Relaxed structures: SrFe2In3

In SrFe2In3, one In atom in 12 (8-fold site) was replaced by Ga or Cd. All runs used one cell of 24 atoms, in which the atoms and the lattice relaxed.

SrFe2In3 (Cmcm), spin-polarized, not the ground state, relaxed in r2SCAN:
{"group": "Cmcm", "cell": {"a": 10.991, "b": 9.119, "c": 5.462}, "sites": [["Fe", "8e", 0.217, 0.5, 0], ["In", "4c", 0, 0.4514, 0.75], ["In", "8g", 0.1952, 0.2298, 0.75], ["Sr", "4c", 0, 0.1538, 0.25]]}

SrFe2In3 (Cmcm), spin-polarized, not the ground state, relaxed in PBEsol:
{"group": "Cmcm", "cell": {"a": 10.749, "b": 8.81, "c": 5.408}, "sites": [["Fe", "8e", 0.214, 0.5, 0], ["In", "4c", 0, 0.4586, 0.75], ["In", "8g", 0.1945, 0.2271, 0.75], ["Sr", "4c", 0, 0.1554, 0.25]]}

SrFe2In3 (Cmcm), spin-polarized, not the ground state, relaxed in HSE06:
{"group": "Cmcm", "cell": {"a": 11.057, "b": 9.299, "c": 5.526}, "sites": [["Fe", "8e", 0.2208, 0.5, 0], ["In", "4c", 0, 0.448, 0.75], ["In", "8g", 0.1927, 0.2315, 0.75], ["Sr", "4c", 0, 0.1539, 0.25]]}

Ga substituting for In (8-fold site) in SrFe2In3 (Cmcm), 1 in 12, spin-polarized, not the ground state, relaxed in r2SCAN:
{"group": "Imm2", "cell": {"a": 10.884, "b": 10.974, "c": 9.021}, "sites": [["Fe", "8e", 0.1196, 0.2056, 0.8714], ["Fe", "8e", 0.1267, 0.2842, 0.3774], ["Ga", "2a", 0, 0, 0.8334], ["In", "2b", 0, 0.5, 0.3261], ["In", "4c", 0.2467, 0, 0.9254], ["In", "4d", 0, 0.1861, 0.6026], ["In", "4d", 0, 0.3063, 0.0999], ["In", "8e", 0.2492, 0.3049, 0.6488], ["Sr", "2a", 0, 0, 0.2091], ["Sr", "2b", 0, 0.5, 0.7115], ["Sr", "4c", 0.2489, 0, 0.5367]]}

Ga substituting for In (8-fold site) in SrFe2In3 (Cmcm), 1 in 12, spin-polarized, not the ground state, relaxed in PBEsol:
{"group": "Imm2", "cell": {"a": 10.633, "b": 10.778, "c": 8.759}, "sites": [["Fe", "8e", 0.2072, 0.3816, 0.5002], ["Fe", "8e", 0.215, 0.1242, 0.4979], ["Ga", "2b", 0, 0.5, 0.5325], ["In", "2a", 0, 0, 0.538], ["In", "4c", 0.1828, 0.5, 0.7733], ["In", "4c", 0.1938, 0, 0.7715], ["In", "4d", 0, 0.2532, 0.4633], ["In", "8e", 0.195, 0.2482, 0.2253], ["Sr", "2a", 0, 0, 0.1583], ["Sr", "2b", 0, 0.5, 0.1606], ["Sr", "4d", 0, 0.2478, 0.8504]]}

Ga substituting for In (8-fold site) in SrFe2In3 (Cmcm), 1 in 12, spin-polarized, not the ground state, relaxed in HSE06:
{"group": "Imm2", "cell": {"a": 11.028, "b": 11.033, "c": 9.18}, "sites": [["Fe", "8e", 0.1219, 0.2883, 0.1255], ["Fe", "8e", 0.1262, 0.2182, 0.6297], ["Ga", "2b", 0, 0.5, 0.079], ["In", "2a", 0, 0, 0.5747], ["In", "4c", 0.2465, 0.5, 0.1735], ["In", "4d", 0, 0.1899, 0.3554], ["In", "4d", 0, 0.319, 0.8588], ["In", "8e", 0.2498, 0.3072, 0.3954], ["Sr", "2a", 0, 0, 0.9642], ["Sr", "2b", 0, 0.5, 0.4603], ["Sr", "4c", 0.2492, 0, 0.2722]]}

Cd substituting for In (8-fold site) in SrFe2In3 (Cmcm), 1 in 12, spin-polarized, not the ground state, relaxed in r2SCAN:
{"group": "Imm2", "cell": {"a": 10.909, "b": 11.096, "c": 9.054}, "sites": [["Cd", "2a", 0, 0, 0.8148], ["Fe", "8e", 0.1238, 0.2872, 0.3739], ["Fe", "8e", 0.1291, 0.2159, 0.8773], ["In", "2b", 0, 0.5, 0.3279], ["In", "4c", 0.2463, 0, 0.9233], ["In", "4d", 0, 0.1932, 0.6023], ["In", "4d", 0, 0.3056, 0.1034], ["In", "8e", 0.2495, 0.3063, 0.6476], ["Sr", "2a", 0, 0, 0.2125], ["Sr", "2b", 0, 0.5, 0.7156], ["Sr", "4c", 0.2487, 0.5, 0.0378]]}

Cd substituting for In (8-fold site) in SrFe2In3 (Cmcm), 1 in 12, spin-polarized, not the ground state, relaxed in PBEsol:
{"group": "Imm2", "cell": {"a": 10.755, "b": 10.796, "c": 8.805}, "sites": [["Cd", "2b", 0, 0.5, 0.5489], ["Fe", "8e", 0.2138, 0.1252, 0.4989], ["Fe", "8e", 0.2168, 0.3751, 0.4987], ["In", "2a", 0, 0, 0.5351], ["In", "4c", 0.1921, 0, 0.7709], ["In", "4c", 0.1951, 0.5, 0.7702], ["In", "4d", 0, 0.2546, 0.4625], ["In", "8e", 0.1938, 0.2504, 0.2272], ["Sr", "2a", 0, 0, 0.1525], ["Sr", "2b", 0, 0.5, 0.1636], ["Sr", "4d", 0, 0.2522, 0.8467]]}

Cd substituting for In (8-fold site) in SrFe2In3 (Cmcm), 1 in 12, spin-polarized, not the ground state, relaxed in HSE06:
{"group": "Imm2", "cell": {"a": 11.072, "b": 11.176, "c": 9.207}, "sites": [["Cd", "2a", 0, 0, 0.8159], ["Fe", "8e", 0.1254, 0.285, 0.3802], ["Fe", "8e", 0.1272, 0.2196, 0.8789], ["In", "2b", 0, 0.5, 0.3242], ["In", "4c", 0.2439, 0, 0.9257], ["In", "4d", 0, 0.1833, 0.6024], ["In", "4d", 0, 0.3083, 0.1088], ["In", "8e", 0.247, 0.3074, 0.6466], ["Sr", "2a", 0, 0, 0.2066], ["Sr", "2b", 0, 0.5, 0.7086], ["Sr", "4c", 0.2486, 0.5, 0.0241]]}
